Relaxed structures from a DFT study of N on O's site next to N on O's site in TiO2 (I41/amd)

They can include metastable forms and reference structures, such as a clean host or a free molecule. Learned potentials proposed many of the starting structures, and made any amorphous part.

A periodic cell (N2O106Ti54, charge -2), relaxed in DD-r2SCAN (16.6% exact exchange):
162
Lattice="-3.7584 7.5168 9.5413 -7.5168 3.7584 -9.5413 -13.1544 -1.8792 4.7706" pbc="T T T"
Ti -9.394 3.754 -7.146
O -11.303 3.769 -6.761
O -7.552 3.755 -6.782
O -9.441 3.709 -5.207
O -13.163 3.759 -5.185
Ti -15.033 3.754 -4.772
Ti -11.267 3.755 -4.78
Ti -7.487 3.786 -4.77
O -18.796 1.878 -4.414
O -15.026 1.879 -4.368
O -11.292 1.87 -4.361
O -11.267 5.639 -4.365
N -7.555 5.641 -4.368
O -7.563 1.831 -4.336
O -3.71 1.862 -4.348
O -7.518 3.722 -2.761
O -18.793 3.755 -2.8
O -15.011 3.76 -2.8
O -11.258 3.758 -2.801
O -11.272 7.516 -2.8
Ti -7.522 5.629 -2.487
Ti -15.026 1.878 -2.371
Ti -11.268 1.876 -2.384
Ti -7.518 1.876 -2.395
Ti -3.752 1.885 -2.387
Ti -15.029 5.634 -2.384
Ti -11.258 5.633 -2.384
Ti -18.797 1.872 -2.285
O -16.878 1.888 -2.001
O -13.128 1.877 -1.987
O -9.392 1.858 -1.968
O -5.633 1.86 -1.974
O -16.905 5.623 -1.979
O -13.147 5.637 -1.979
O -9.395 5.646 -1.964
N -18.787 1.84 -0.402
O -14.991 1.879 -0.43
O -11.266 1.884 -0.412
O -7.513 1.878 -0.4
O -3.757 1.883 -0.408
O -15.026 5.645 -0.417
O -11.275 5.637 -0.415
O -7.517 5.64 -0.354
O -18.779 5.66 -0.418
O -11.279 9.389 -0.413
Ti -16.977 1.876 -0.017
Ti -13.168 1.882 -0.004
Ti -9.398 1.879 0.005
Ti -5.647 1.881 -0.006
Ti -1.885 1.876 0.005
Ti -20.672 5.573 0.016
Ti -16.914 5.63 -0.004
Ti -13.139 5.639 -0.008
Ti -5.675 5.642 -0.016
Ti -9.363 5.653 -0.003
Ti -13.154 9.4 0
O -13.146 -0.001 0.416
O -9.396 0.011 0.419
O -5.63 0 0.406
O -1.883 -0.003 0.4
O -16.885 3.769 0.417
O -13.144 3.762 0.413
O -9.398 3.763 0.416
O -5.629 3.759 0.409
O -16.9 7.519 0.412
O -13.149 7.514 0.409
O -9.403 7.518 0.417
O -16.914 1.877 1.99
O -13.166 1.882 1.977
O -9.399 1.89 1.981
O -5.656 1.883 1.97
O -1.898 1.881 1.974
O -16.928 5.643 1.976
O -13.154 5.639 1.975
O -9.404 5.643 1.987
O -5.636 5.639 1.98
O -20.661 5.67 2
O -16.923 9.398 1.973
O -13.178 9.39 1.968
O -9.393 9.396 1.967
Ti -13.148 0.004 2.393
Ti -9.401 0.008 2.389
Ti -5.64 0.003 2.383
Ti -16.924 3.748 2.383
Ti -13.157 3.759 2.389
Ti -9.4 3.768 2.381
Ti -5.635 3.762 2.38
Ti -20.675 7.52 2.372
Ti -16.919 7.512 2.384
Ti -13.156 7.514 2.386
Ti -9.4 7.526 2.38
O -15.033 -0.006 2.799
O -11.281 0.016 2.795
O -7.525 0.009 2.797
O -18.793 3.759 2.802
O -15.034 3.769 2.794
O -11.279 3.758 2.796
O -7.52 3.767 2.795
O -3.767 3.752 2.79
O -22.553 7.525 2.792
O -18.792 7.54 2.799
O -15.038 7.518 2.794
O -11.279 7.528 2.799
O -7.516 7.523 2.798
O -13.159 0.003 4.362
O -9.398 0.004 4.366
O -16.911 3.757 4.358
O -13.157 3.755 4.358
O -9.397 3.756 4.362
O -5.64 3.757 4.357
O -20.67 7.513 4.369
O -16.913 7.504 4.358
O -13.163 7.492 4.355
O -9.395 7.52 4.365
Ti -11.276 -0.031 4.788
Ti -11.281 3.744 4.776
Ti -15.054 3.756 4.765
Ti -7.521 3.756 4.767
Ti -3.757 3.759 4.765
Ti -18.801 7.524 4.771
Ti -15.04 7.514 4.77
Ti -11.279 7.519 4.781
Ti -7.519 7.521 4.773
Ti -22.545 7.553 4.781
O -15.032 1.881 5.179
O -11.278 1.877 5.183
O -7.518 1.88 5.178
O -18.787 5.639 5.183
O -15.037 5.634 5.184
O -11.278 5.623 5.187
O -7.516 5.634 5.182
O -3.768 5.641 5.185
O -11.271 3.748 6.748
O -15.045 3.759 6.744
O -7.513 3.754 6.743
O -18.779 7.516 6.744
O -15.023 7.51 6.745
O -11.266 7.486 6.761
O -7.523 7.507 6.751
Ti -15.022 1.881 7.16
Ti -11.281 1.867 7.158
Ti -18.788 5.633 7.153
Ti -15.028 5.633 7.159
Ti -11.274 5.629 7.156
Ti -7.515 5.635 7.155
Ti -3.751 5.634 7.159
O -13.157 1.876 7.552
O -16.911 5.641 7.569
O -13.155 5.623 7.571
O -9.393 5.618 7.569
O -5.638 5.634 7.564
O -15.049 1.926 9.118
O -18.788 5.627 9.129
O -15.037 5.643 9.132
O -11.271 5.644 9.136
O -7.515 5.635 9.129
Ti -16.915 5.641 9.545
Ti -9.398 5.636 9.543
Ti -13.154 5.625 9.554
O -13.153 3.799 9.972
O -16.915 5.639 11.52
O -13.162 5.662 11.533

A periodic cell (N2O106Ti54, charge +4), relaxed in r2SCAN:
162
Lattice="-3.7774 7.5549 9.5809 -7.5549 3.7774 -9.5809 -13.221 -1.8887 4.7904" pbc="T T T"
Ti -9.52 3.765 -7.224
O -11.333 3.785 -6.801
O -7.376 3.783 -6.598
O -9.513 3.737 -5.186
O -13.248 3.787 -5.208
Ti -15.174 3.762 -4.802
Ti -11.444 3.789 -4.757
Ti -7.804 3.798 -4.747
O -18.9 1.878 -4.458
O -3.778 1.784 -4.378
O -15.072 1.874 -4.388
O -11.35 1.887 -4.394
O -7.426 1.946 -4.399
O -11.337 5.665 -4.384
O -7.644 5.701 -4.384
O -15.213 3.735 -2.795
O -18.873 3.789 -2.843
O -11.362 3.78 -2.815
O -7.575 3.814 -2.8
O -11.363 7.548 -2.804
Ti -18.893 1.858 -2.638
Ti -14.98 1.87 -2.454
Ti -11.259 1.88 -2.44
Ti -7.506 1.915 -2.408
Ti -15.137 5.616 -2.381
Ti -11.362 5.679 -2.392
Ti -7.588 5.705 -2.353
Ti -3.76 1.758 -2.335
O -13.198 1.888 -2.022
O -9.41 1.913 -2.016
O -5.625 1.991 -1.994
O -13.261 5.643 -1.972
O -17.036 5.685 -1.989
O -9.474 5.666 -1.979
O -17.169 1.804 -1.804
O -15.006 1.888 -0.411
O -11.286 1.875 -0.436
O -7.524 1.885 -0.424
O -3.763 1.85 -0.401
O -15.168 5.536 -0.39
O -11.367 5.663 -0.405
O -7.583 5.671 -0.388
O -18.923 5.755 -0.406
O -11.337 9.415 -0.412
Ti -9.456 9.345 -0.053
Ti -16.69 1.58 0.001
Ti -13.073 1.888 0.041
Ti -9.386 1.883 -0.004
Ti -5.652 1.952 0.013
N -18.768 2.88 0.047
N -17.991 3.658 -0.046
Ti -13.256 5.648 0.009
Ti -9.506 5.625 0
Ti -20.811 5.7 0.001
Ti -5.746 5.676 0.028
Ti -17.02 5.914 -0.042
Ti -13.212 9.422 0.005
O -13.209 -0.002 0.408
O -9.436 0.002 0.402
O -5.677 0.026 0.419
O -1.875 -0.005 0.428
O -13.192 3.768 0.418
O -9.439 3.763 0.401
O -5.66 3.789 0.417
O -13.277 7.542 0.41
O -9.444 7.523 0.384
O -16.958 7.623 0.397
O -16.915 2.058 1.806
O -17.005 5.487 1.809
O -9.452 9.409 1.939
O -13.178 1.89 1.981
O -9.432 1.888 1.971
O -5.672 1.9 1.989
O -1.837 1.872 2.004
O -20.77 5.672 1.992
O -13.212 5.659 1.992
O -9.456 5.651 1.977
O -5.681 5.668 2.003
O -17.007 9.444 2.012
O -13.172 9.445 2
Ti -13.224 -0.017 2.38
Ti -9.464 -0.003 2.367
Ti -5.706 0.039 2.396
Ti -13.195 3.78 2.406
Ti -9.434 3.767 2.396
Ti -5.664 3.797 2.425
Ti -13.208 7.541 2.396
Ti -9.447 7.528 2.386
Ti -20.776 7.57 2.386
Ti -16.987 7.63 2.435
Ti -16.969 3.782 2.64
O -11.335 0.014 2.789
O -7.567 0.005 2.803
O -15.112 0.051 2.798
O -18.899 3.762 2.845
O -11.318 3.789 2.815
O -7.555 3.765 2.821
O -3.782 3.765 2.802
O -22.67 7.529 2.783
O -18.872 7.502 2.787
O -15.112 7.505 2.792
O -11.326 7.545 2.799
O -7.557 7.511 2.811
O -15.076 3.785 2.853
O -13.222 -0.001 4.377
O -9.456 -0.007 4.375
O -13.19 3.777 4.408
O -9.43 3.772 4.391
O -5.669 3.769 4.39
O -16.994 7.54 4.364
O -9.435 7.525 4.374
O -20.771 7.559 4.368
O -13.209 7.61 4.382
O -16.988 3.789 4.46
Ti -15.075 0.021 4.811
Ti -11.343 0.079 4.764
Ti -7.55 3.719 4.796
Ti -15.013 3.789 4.845
Ti -11.292 3.839 4.792
Ti -3.78 3.778 4.797
Ti -7.555 7.406 4.751
Ti -18.909 7.519 4.771
Ti -15.089 7.545 4.787
Ti -11.315 7.589 4.783
O -15.115 1.883 5.214
O -11.338 1.916 5.18
O -7.552 1.857 5.216
O -7.542 5.619 5.228
O -18.887 5.666 5.206
O -15.082 5.67 5.204
O -11.33 5.7 5.197
O -3.784 5.666 5.202
O -7.58 3.743 6.808
O -15.085 3.782 6.799
O -11.333 3.807 6.771
O -7.555 7.531 6.813
O -18.939 7.556 6.785
O -15.096 7.559 6.769
O -11.31 7.594 6.764
Ti -11.372 1.921 7.145
Ti -15.125 1.888 7.196
Ti -7.547 5.592 7.232
Ti -18.871 5.668 7.202
Ti -15.108 5.677 7.198
Ti -11.346 5.695 7.183
Ti -3.79 5.664 7.175
O -13.228 1.882 7.591
O -16.998 5.681 7.591
O -13.215 5.696 7.596
O -9.447 5.695 7.606
O -5.671 5.651 7.604
O -15.128 1.919 9.169
O -18.886 5.653 9.174
O -15.111 5.671 9.171
O -11.332 5.67 9.176
O -7.554 5.683 9.186
Ti -9.456 5.777 9.549
Ti -16.991 5.658 9.582
Ti -13.223 5.668 9.576
O -13.253 3.795 9.994
O -17.014 5.665 11.573
O -13.209 5.67 11.571

A periodic cell (N2O106Ti54, charge +2), relaxed in r2SCAN:
162
Lattice="-3.7774 7.5549 9.5809 -7.5549 3.7774 -9.5809 -13.221 -1.8887 4.7904" pbc="T T T"
Ti -9.414 3.794 -7.168
O -11.338 3.8 -6.763
O -7.546 3.764 -6.772
O -13.227 3.741 -5.203
O -9.443 3.76 -5.194
Ti -11.341 3.658 -4.845
Ti -15.109 3.784 -4.783
Ti -7.547 3.775 -4.778
O -11.328 1.843 -4.363
O -15.121 1.889 -4.371
O -7.539 1.887 -4.376
O -3.732 1.881 -4.387
O -7.555 5.672 -4.391
O -18.834 1.906 -4.347
O -11.342 5.552 -4.33
N -11.332 8.074 -3.142
O -18.891 3.794 -2.791
O -15.072 3.794 -2.804
O -7.601 3.785 -2.798
O -11.329 3.702 -2.741
Ti -11.321 1.762 -2.357
Ti -18.872 1.913 -2.373
Ti -15.114 1.888 -2.4
Ti -7.563 1.886 -2.401
Ti -3.786 1.891 -2.407
Ti -11.327 5.446 -2.399
Ti -15.089 5.678 -2.406
Ti -7.581 5.679 -2.411
O -16.99 1.917 -1.978
O -13.223 1.891 -1.99
O -9.447 1.852 -1.988
O -5.674 1.884 -2.004
O -16.978 5.682 -1.992
O -13.178 5.777 -2.016
O -9.488 5.766 -2.023
O -18.881 1.894 -0.39
O -15.108 1.926 -0.407
O -11.331 1.887 -0.405
O -7.565 1.861 -0.416
O -3.787 1.902 -0.413
O -11.329 5.647 -0.412
O -18.88 5.664 -0.412
O -15.086 5.682 -0.426
O -7.582 5.681 -0.434
O -11.333 9.563 -0.218
Ti -16.991 1.892 0.006
Ti -9.44 1.89 0.006
Ti -5.683 1.865 -0.021
Ti -1.919 1.872 -0.017
Ti -13.233 2.016 -0.038
Ti -20.76 5.672 -0.015
Ti -16.984 5.667 -0.004
Ti -13.208 5.732 -0.008
Ti -9.456 5.691 0.01
Ti -5.683 5.67 -0.034
Ti -13.306 9.453 0.069
O -13.225 0.077 0.345
O -9.483 -0.016 0.409
O -5.665 -0.016 0.396
O -1.955 0.007 0.426
O -16.988 3.785 0.404
O -13.213 3.829 0.393
O -9.445 3.783 0.394
O -5.724 3.774 0.356
O -17.009 7.546 0.415
O -13.191 7.576 0.429
O -9.46 7.568 0.432
O -17.015 1.891 1.982
O -13.227 1.934 1.968
O -9.434 1.889 1.976
O -5.72 1.871 1.953
O -1.824 1.882 1.971
O -20.806 5.678 1.977
O -17.001 5.666 1.984
O -13.211 5.69 1.987
O -9.449 5.674 1.979
O -5.651 5.653 1.964
O -17.004 9.437 1.989
O -9.387 9.447 2.041
O -13.262 9.452 2.034
Ti -5.739 3.774 2.307
Ti -9.446 -0.006 2.389
Ti -5.694 -0.005 2.38
Ti -13.214 0.118 2.45
Ti -17.017 3.781 2.38
Ti -13.219 3.831 2.415
Ti -9.464 3.775 2.372
Ti -20.768 7.55 2.416
Ti -17.007 7.548 2.396
Ti -13.202 7.569 2.438
Ti -9.428 7.551 2.431
O -3.778 3.658 2.616
O -15.112 0.017 2.799
O -11.328 0.036 2.809
O -7.561 -0.007 2.801
O -18.907 3.799 2.784
O -15.117 3.794 2.791
O -11.333 3.787 2.799
O -7.578 3.799 2.775
O -15.111 7.537 2.816
O -7.529 7.54 2.83
O -18.894 7.553 2.813
O -11.318 7.58 2.821
O -22.67 7.608 2.893
O -5.662 3.728 4.294
O -13.216 -0.024 4.368
O -9.439 0.008 4.385
O -17.014 3.753 4.366
O -13.221 3.795 4.37
O -9.438 3.779 4.373
O -20.754 7.533 4.412
O -16.999 7.545 4.388
O -13.215 7.538 4.395
O -9.425 7.533 4.403
Ti -3.784 3.47 4.466
Ti -15.13 3.763 4.749
Ti -11.306 0.005 4.806
Ti -11.325 3.784 4.791
Ti -7.563 3.783 4.771
Ti -15.113 7.501 4.772
Ti -7.53 7.542 4.806
Ti -18.868 7.557 4.815
Ti -11.315 7.551 4.807
Ti -22.593 7.558 4.88
O -15.07 1.88 5.153
O -11.328 1.895 5.198
O -7.542 1.897 5.19
O -15.12 5.642 5.199
O -18.883 5.658 5.207
O -11.331 5.666 5.202
O -7.526 5.655 5.21
N -3.779 5.14 5.548
O -15.142 3.756 6.757
O -11.323 3.787 6.772
O -7.539 3.79 6.766
O -18.887 7.55 6.793
O -15.119 7.504 6.793
O -11.344 7.548 6.783
O -7.557 7.549 6.787
Ti -15.026 1.879 7.119
Ti -11.295 1.903 7.18
Ti -18.876 5.641 7.176
Ti -15.124 5.6 7.194
Ti -11.348 5.666 7.191
Ti -7.572 5.661 7.202
Ti -3.773 5.973 7.513
O -13.193 1.927 7.573
O -17.003 5.686 7.598
O -13.246 5.651 7.612
O -9.452 5.669 7.599
O -5.664 5.724 7.678
O -15.114 1.834 9.091
O -18.844 5.566 9.208
O -15.154 5.555 9.201
O -7.585 5.628 9.195
O -11.354 5.651 9.178
Ti -13.244 5.654 9.592
Ti -9.482 5.652 9.588
Ti -17.005 5.888 9.584
O -13.238 3.766 10.001
O -16.99 5.778 11.513
O -13.234 5.659 11.577

A periodic cell (N2O106Ti54, charge -2), relaxed in r2SCAN:
162
Lattice="-3.7774 7.5549 9.5809 -7.5549 3.7774 -9.5809 -13.221 -1.8887 4.7904" pbc="T T T"
Ti -9.442 3.773 -7.175
O -11.36 3.789 -6.793
O -7.59 3.771 -6.815
O -9.488 3.727 -5.225
O -13.23 3.778 -5.204
Ti -15.109 3.774 -4.792
Ti -11.326 3.774 -4.8
Ti -7.526 3.805 -4.79
O -7.601 1.84 -4.358
O -18.89 1.887 -4.433
O -15.101 1.888 -4.389
O -11.349 1.879 -4.383
O -3.729 1.872 -4.371
O -11.323 5.668 -4.387
N -7.592 5.668 -4.395
O -7.56 3.742 -2.768
O -18.89 3.773 -2.807
O -15.087 3.779 -2.808
O -11.315 3.776 -2.809
O -11.33 7.555 -2.808
Ti -7.56 5.656 -2.498
Ti -15.1 1.887 -2.381
Ti -11.324 1.885 -2.394
Ti -7.556 1.884 -2.406
Ti -3.77 1.895 -2.397
Ti -15.105 5.662 -2.394
Ti -11.315 5.662 -2.395
Ti -18.893 1.881 -2.294
O -16.964 1.899 -2.012
O -13.194 1.887 -1.998
O -9.439 1.867 -1.98
O -5.662 1.872 -1.986
O -16.991 5.652 -1.99
O -13.214 5.665 -1.991
O -9.442 5.677 -1.977
N -18.883 1.85 -0.396
O -15.067 1.888 -0.428
O -11.323 1.893 -0.411
O -7.551 1.886 -0.399
O -3.776 1.892 -0.407
O -18.875 5.688 -0.415
O -15.102 5.673 -0.415
O -11.331 5.665 -0.414
O -7.555 5.668 -0.355
O -11.336 9.436 -0.411
Ti -17.061 1.885 -0.018
Ti -13.234 1.892 -0.003
Ti -9.447 1.889 0.005
Ti -5.676 1.891 -0.006
Ti -1.895 1.886 0.005
Ti -20.778 5.604 0.018
Ti -16.999 5.659 -0.004
Ti -13.206 5.668 -0.008
Ti -9.411 5.682 -0.004
Ti -5.704 5.671 -0.017
Ti -13.221 9.448 0
O -13.212 -0.001 0.414
O -9.444 0.011 0.418
O -5.658 0 0.404
O -1.893 -0.003 0.398
O -16.97 3.786 0.415
O -13.21 3.781 0.411
O -9.445 3.783 0.414
O -5.657 3.779 0.407
O -16.985 7.556 0.41
O -13.214 7.552 0.408
O -9.451 7.556 0.416
O -16.997 1.886 2.001
O -13.233 1.892 1.989
O -9.446 1.9 1.992
O -5.686 1.893 1.982
O -1.907 1.89 1.986
O -20.766 5.698 2.011
O -17.015 5.67 1.988
O -13.221 5.668 1.986
O -9.453 5.672 1.998
O -5.664 5.668 1.991
O -17.009 9.445 1.984
O -13.247 9.438 1.979
O -9.439 9.444 1.979
Ti -13.213 0.003 2.403
Ti -9.448 0.008 2.4
Ti -5.668 0.003 2.392
Ti -17.009 3.766 2.391
Ti -13.222 3.778 2.4
Ti -9.447 3.787 2.391
Ti -5.663 3.781 2.39
Ti -17.004 7.549 2.393
Ti -20.779 7.558 2.382
Ti -13.222 7.551 2.396
Ti -9.447 7.562 2.391
O -15.108 -0.007 2.808
O -11.338 0.017 2.804
O -7.563 0.009 2.805
O -18.889 3.777 2.809
O -15.11 3.79 2.803
O -11.335 3.778 2.805
O -7.558 3.787 2.804
O -3.785 3.771 2.799
O -22.667 7.563 2.8
O -18.887 7.579 2.807
O -15.114 7.556 2.802
O -11.336 7.567 2.807
O -7.554 7.561 2.806
O -13.225 0.003 4.384
O -9.445 0.004 4.389
O -16.997 3.776 4.378
O -13.224 3.773 4.38
O -9.445 3.774 4.383
O -5.669 3.776 4.379
O -16.999 7.541 4.379
O -13.229 7.529 4.377
O -20.775 7.551 4.391
O -9.442 7.557 4.386
Ti -11.333 -0.03 4.809
Ti -15.131 3.775 4.784
Ti -11.339 3.763 4.796
Ti -7.56 3.775 4.786
Ti -3.777 3.779 4.785
Ti -22.66 7.592 4.802
Ti -18.897 7.563 4.791
Ti -15.117 7.552 4.79
Ti -11.336 7.557 4.8
Ti -7.557 7.559 4.793
O -15.108 1.89 5.197
O -11.334 1.886 5.202
O -7.555 1.889 5.197
O -18.881 5.667 5.201
O -15.113 5.662 5.202
O -11.335 5.652 5.205
O -7.553 5.662 5.2
O -3.786 5.67 5.203
O -15.123 3.778 6.775
O -11.328 3.767 6.779
O -7.552 3.773 6.775
O -15.1 7.548 6.775
O -11.323 7.525 6.792
O -7.561 7.546 6.782
O -18.875 7.554 6.776
Ti -15.097 1.89 7.19
Ti -11.338 1.876 7.189
Ti -18.883 5.66 7.182
Ti -15.104 5.661 7.189
Ti -11.33 5.657 7.186
Ti -7.552 5.664 7.185
Ti -3.769 5.662 7.189
O -13.224 1.889 7.58
O -9.441 5.647 7.597
O -16.997 5.67 7.597
O -13.222 5.652 7.599
O -5.666 5.663 7.592
O -15.124 1.935 9.161
O -18.883 5.655 9.17
O -15.112 5.671 9.173
O -11.328 5.672 9.177
O -7.553 5.662 9.17
Ti -17.001 5.671 9.585
Ti -13.221 5.655 9.593
Ti -9.445 5.665 9.583
O -13.218 3.818 10.01
O -17 5.668 11.571
O -13.23 5.691 11.584
